Relaxed structures from a DFT study of these cases:
- MoOCl4 adsorbed on a full inhibitor layer of butylphosphonic acid (bound by BuPO3H2 → PC4H10O3* + ½ H2; 5.4 per nm²) on bare W(110)
- the reaction MoOCl4 → MoOCl3* + Cl* at a full inhibitor layer of butylphosphonic acid (bound by BuPO3H2 → PC4H10O3* + ½ H2; 5.4 per nm²) on bare W(110)
- the reaction [C4H10O3P]H* + MoOCl4 → [C4H10O3P]MoOCl3* + HCl at a full inhibitor layer of butylphosphonic acid (bound by BuPO3H2 → PC4H10O3* + ½ H2; 5.4 per nm²) on bare W(110)
- MoOCl4 adsorbed on a full inhibitor layer of butylphosphonic acid (bound by BuPO3H2 → PC4H10O3* + ½ H2; 5.4 per nm²), less one molecule per cell, on bare W(110)
- the reaction MoOCl4 → MoOCl3* + Cl* at a full inhibitor layer of butylphosphonic acid (bound by BuPO3H2 → PC4H10O3* + ½ H2; 5.4 per nm²), less one molecule per cell, on bare W(110)
- the reaction [C4H10O3P]* + MoOCl4 → Cl* + [C4H10O3P]MoOCl3* at a full inhibitor layer of butylphosphonic acid (bound by BuPO3H2 → PC4H10O3* + ½ H2; 5.4 per nm²), less one molecule per cell, on bare W(110)

They can include metastable forms and reference structures, such as a clean host or a free molecule. Learned potentials proposed many of the starting structures, and made any amorphous part.

A slab (C28Cl4H70MoO22P7W84), relaxed in r2SCAN+rVV10 with the first 42 atoms held:
216
Lattice="12.9382 0 0 -5.9863 11.47 0 0 0 30" pbc="T T F"
W 3.862 0.273 6
W 11.586 0.819 6
W 6.373 1.365 6
W 1.159 1.912 6
W 8.883 2.458 6
W 3.669 3.004 6
W -1.545 3.55 6
W 6.179 4.096 6
W 0.965 4.643 6
W 8.69 5.189 6
W 3.476 5.735 6
W -1.738 6.281 6
W 5.986 6.827 6
W 0.772 7.374 6
W 8.497 7.92 6
W 3.283 8.466 6
W -1.931 9.012 6
W 5.793 9.558 6
W 0.579 10.104 6
W -4.635 10.651 6
W 3.09 11.197 6
W 0 0 8.235
W 7.724 0.546 8.235
W 2.51 1.092 8.235
W 10.235 1.639 8.235
W 5.021 2.185 8.235
W -0.193 2.731 8.235
W 7.531 3.277 8.235
W 2.317 3.823 8.235
W 10.042 4.37 8.235
W 4.828 4.916 8.235
W -0.386 5.462 8.235
W 7.338 6.008 8.235
W 2.124 6.554 8.235
W -3.09 7.101 8.235
W 4.635 7.647 8.235
W -0.579 8.193 8.235
W 7.145 8.739 8.235
W 1.931 9.285 8.235
W -3.283 9.832 8.235
W 4.441 10.378 8.235
W -0.772 10.924 8.235
W -1.546 3.544 10.437
W 3.866 0.282 10.473
W 11.593 0.826 10.469
W 6.361 1.368 10.466
W 1.153 1.906 10.466
W 8.889 2.466 10.468
W 3.661 3.011 10.476
W 6.185 4.098 10.487
W 0.965 4.637 10.479
W 8.69 5.185 10.48
W 3.481 5.741 10.472
W -1.728 6.281 10.458
W 5.982 6.823 10.482
W 0.785 7.394 10.46
W 8.49 7.907 10.454
W 3.282 8.463 10.471
W -1.932 9.02 10.45
W 5.785 9.549 10.493
W 0.572 10.102 10.457
W -4.642 10.652 10.461
W 3.083 11.182 10.467
W 7.714 0.512 12.592
W 10.256 1.679 12.596
W 2.322 3.829 12.64
W -0.404 5.444 12.561
W -3.051 7.113 12.645
W -3.298 9.815 12.583
W 0.035 0.02 12.683
W 2.537 1.069 12.668
W 5.024 2.194 12.688
W -0.226 2.711 12.711
W 7.526 3.284 12.696
W 10.04 4.351 12.66
W 4.839 4.91 12.695
W 7.395 6.003 12.702
W 2.066 6.58 12.651
W 4.594 7.627 12.721
W -0.585 8.202 12.655
W 7.133 8.717 12.679
W 1.932 9.31 12.706
W 4.462 10.316 12.658
W -0.758 10.95 12.692
Cl 9.14 0.831 14.566
O 5.102 5.022 14.743
O -0.486 8.183 14.715
O 2.719 0.86 14.819
O 5.035 2.246 14.788
O -0.203 2.69 14.785
O 7.676 5.982 14.812
O -3.003 7.129 14.817
O 4.42 7.445 14.818
O 7.054 8.835 14.774
O 1.837 9.242 14.809
O -5.926 11.386 14.805
O 7.372 3.227 14.919
O 9.888 4.623 14.929
O 1.63 6.771 14.877
O -3.262 9.838 14.86
O 4.866 10.093 14.942
O -1.006 10.986 14.895
H 2.603 2.636 15.114
O 2.197 3.542 15.088
H -2.923 8.939 15.1
H 1.056 5.943 15.272
P 0.923 8.138 15.316
P 6.428 10.101 15.349
P 9.095 5.981 15.351
P -2.452 11.153 15.351
H 9.676 3.826 15.485
P 6.253 2.525 15.648
P 4.692 6.195 15.631
P 0.652 3.549 15.677
H 4.202 10.285 15.657
H 6.344 0.341 15.834
O 0.277 5.001 15.779
H 2.998 4.954 15.931
O 6.797 1.114 16.25
O 3.463 5.634 16.458
H 6.499 7.345 16.574
H 6.479 5.673 17.026
C 5.848 6.557 16.952
H 1.199 1.789 17.079
Cl 9.804 2.438 17.135
H 5.199 4.17 17.063
C 9.065 5.915 17.136
C 0.637 8.125 17.075
C 6.517 9.934 17.132
C -2.616 11.181 17.132
C 5.61 3.179 17.203
H -0.332 7.622 17.163
H 2.42 0.223 17.311
H 4.738 2.528 17.348
C 0.76 2.772 17.27
H 8.396 5.074 17.344
H 0.482 9.177 17.342
H 7.463 9.409 17.311
H -1.923 4.991 17.357
H -3.317 9.143 17.388
H 5.728 9.212 17.358
H 4.17 0.337 17.54
H 8.55 6.814 17.486
Cl 3.175 10.485 17.457
H -0.277 2.584 17.571
H 11.608 0.353 17.741
H 1.771 6.443 17.795
H -1.627 9.388 17.812
C -2.566 5.688 17.9
H 2.607 7.976 17.915
C -2.618 9.841 17.866
H 2.526 3.804 18.019
H -2.013 6.629 17.98
C 1.635 7.497 18.034
H 0.375 0.194 18.132
C 6.382 11.118 18.088
Mo 8.177 0.99 18.31
C 5.273 6.881 18.331
H 4.728 7.83 18.323
C 1.517 3.537 18.354
H 7.374 3.698 18.394
C 6.457 3.113 18.461
H 1.001 4.481 18.552
H 4.53 6.13 18.612
H 6.636 2.021 18.689
Cl 0.294 11.113 18.986
H 7.096 7.72 19.099
H 9.396 4.273 19.176
C 10.071 5.126 19.291
H 6.957 5.994 19.325
C -3.01 10.037 19.327
C 6.388 6.93 19.373
H 5.038 10.123 19.414
H -4.014 10.475 19.373
H 2.239 1.84 19.465
H -1.143 3.85 19.464
C 1.166 7.645 19.476
C 6.018 10.606 19.481
C 1.594 2.712 19.635
H 5.202 4.466 19.559
H 0.261 7.042 19.616
C 5.654 3.482 19.711
H -3.656 8.003 19.683
H 0.879 8.683 19.661
O 8.825 1.314 19.796
H 0.599 2.313 19.844
H 4.826 2.77 19.8
H 6.73 9.824 19.774
H -2.328 10.765 19.776
H 9.54 5.876 19.887
C -1.628 4.649 20.03
H -1.97 8.306 20.107
C -2.974 8.739 20.115
H 11.372 1.069 20.234
H -0.903 5.453 20.171
H 2.618 6.231 20.252
H 3.083 7.923 20.418
C 2.239 7.232 20.469
C 11.968 0.212 20.556
H 3.052 3.953 20.667
H 0.035 0.559 20.802
C 2.075 3.499 20.844
C 5.9 7.153 20.795
H 7.318 4.177 20.915
H 5.379 8.107 20.891
C 6.489 3.467 20.981
H -1.883 4.25 21.013
H 1.376 4.304 21.082
H 5.206 6.366 21.101
H 6.914 2.478 21.158
H -3.266 8.891 21.155
H 1.869 7.234 21.497
H 6.735 7.155 21.499
H 5.532 11.299 21.474
H 2.161 2.858 21.723
H 5.883 3.738 21.846
